Relaxed surfaces of Os4Mo5Ir15 (P-6m2)

Miller indices refer to the conventional cell with roughly a = 5.5 Å, c = 13.2 Å. A slab's termination, or an adsorbate's site, needn't be the most stable one. Unless it was free, the lattice is the bulk crystal's, which may come from another functional.

A (0001) slab with N added as an adsorbate (15 Ir, 5 Mo, 1 N and 4 Os atoms), relaxed in RPBE with the first 16 atoms held:
25
Lattice="5.5522 0 0 -2.7761 4.8084 0 0 0 25.6295" pbc="T T F"
Ir 0 1.626 6.094
Mo 2.776 1.603 6.143
Ir -1.368 3.995 6.094
Ir 1.368 3.995 6.094
Os 1.377 0.795 8.241
Os 4.176 0.795 8.241
Os 0 3.206 8.209
Os 2.776 3.219 8.241
Ir 0 1.616 10.422
Mo 2.776 1.603 10.397
Ir -1.377 4 10.422
Ir 1.377 4 10.422
Ir 1.384 0.799 12.64
Ir 4.169 0.799 12.64
Ir 2.776 3.211 12.64
Mo 0 3.206 12.669
Ir 0 1.625 14.831
Mo 2.776 1.573 14.919
Ir -1.404 4.038 14.879
Ir 1.404 4.037 14.879
Ir 2.776 3.143 17.003
Ir 1.459 0.724 17.101
Ir 4.093 0.724 17.102
Mo 0 3.232 17.061
N 0.002 1.621 18.151

A (0001) slab with N added as an adsorbate (15 Ir, 5 Mo, 1 N and 4 Os atoms), relaxed in RPBE with the first 16 atoms held:
25
Lattice="5.5522 0 0 -2.7761 4.8084 0 0 0 25.6295" pbc="T T F"
Ir 1.437 0.83 6.09
Ir 4.115 0.83 6.09
Ir 2.776 3.149 6.09
Mo 0 3.206 6.132
Mo 2.776 1.603 8.223
Ir 0 1.582 8.261
Ir -1.406 4.018 8.261
Ir 1.406 4.018 8.261
Ir 1.384 0.799 10.489
Ir 4.169 0.799 10.489
Mo 0 3.206 10.461
Ir 2.776 3.211 10.489
Ir 0 1.616 12.708
Mo 2.776 1.603 12.733
Ir -1.377 4 12.708
Ir 1.377 4 12.708
Os 1.383 0.784 14.926
Os 4.169 0.784 14.926
Os 0 3.244 14.935
Os 2.776 3.183 14.852
Ir 0 1.626 17.019
Mo 2.776 1.561 17.074
Ir -1.325 4.047 17.094
Ir 1.325 4.047 17.094
N 2.776 3.211 18.168

A (0001) slab with O added as an adsorbate (15 Ir, 5 Mo, 1 O and 4 Os atoms), relaxed in RPBE with the first 16 atoms held:
25
Lattice="5.5522 0 0 -2.7761 4.8084 0 0 0 25.6295" pbc="T T F"
Ir 0 1.626 6.094
Mo 2.776 1.603 6.143
Ir -1.368 3.995 6.094
Ir 1.368 3.995 6.094
Os 1.377 0.795 8.241
Os 4.176 0.795 8.241
Os 0 3.206 8.209
Os 2.776 3.219 8.241
Ir 0 1.616 10.422
Mo 2.776 1.603 10.397
Ir -1.377 4 10.422
Ir 1.377 4 10.422
Ir 1.384 0.799 12.64
Ir 4.169 0.799 12.64
Ir 2.776 3.211 12.64
Mo 0 3.206 12.669
Ir 0 1.586 14.828
Ir -1.403 4.015 14.828
Ir 1.403 4.015 14.828
Mo 2.776 1.603 14.909
Ir 1.438 0.83 17.023
Ir 4.114 0.83 17.023
Ir 2.776 3.148 17.023
Mo 0 3.206 17.534
O 0 3.206 19.219

A (0001) slab with O added as an adsorbate (15 Ir, 5 Mo, 1 O and 4 Os atoms), relaxed in RPBE with the first 16 atoms held:
25
Lattice="5.5522 0 0 -2.7761 4.8084 0 0 0 25.6295" pbc="T T F"
Ir 0 1.626 6.094
Mo 2.776 1.603 6.143
Ir -1.368 3.995 6.094
Ir 1.368 3.995 6.094
Os 1.377 0.795 8.241
Os 4.176 0.795 8.241
Os 0 3.206 8.209
Os 2.776 3.219 8.241
Ir 0 1.616 10.422
Mo 2.776 1.603 10.397
Ir -1.377 4 10.422
Ir 1.377 4 10.422
Ir 1.384 0.799 12.64
Ir 4.169 0.799 12.64
Ir 2.776 3.211 12.64
Mo 0 3.206 12.669
Ir 0.012 1.597 14.862
Mo 2.803 1.587 14.884
Ir -1.416 4.023 14.873
Ir 1.4 3.999 14.862
Ir 1.483 0.774 17.044
Ir 4.159 0.804 17.009
Ir 2.848 3.137 17.044
Mo -0.001 3.206 17.111
O 1.258 2.479 18.407

A (0001) slab (15 Ir, 5 Mo and 4 Os atoms), relaxed in RPBE with the first 16 atoms held:
24
Lattice="5.5522 0 0 -2.7761 4.8084 0 0 0 25.6295" pbc="T T F"
Ir 0 1.626 6.094
Mo 2.776 1.603 6.143
Ir -1.368 3.995 6.094
Ir 1.368 3.995 6.094
Os 1.377 0.795 8.241
Os 4.176 0.795 8.241
Os 0 3.206 8.209
Os 2.776 3.219 8.241
Ir 0 1.616 10.422
Mo 2.776 1.603 10.397
Ir -1.377 4 10.422
Ir 1.377 4 10.422
Ir 1.384 0.799 12.64
Ir 4.169 0.799 12.64
Ir 2.776 3.211 12.64
Mo 0 3.206 12.669
Ir 0 1.585 14.868
Mo 2.776 1.603 14.913
Ir -1.403 4.016 14.868
Ir 1.403 4.016 14.868
Ir 1.435 0.829 17.039
Ir 4.117 0.829 17.039
Mo 0 3.206 17.001
Ir 2.776 3.151 17.039
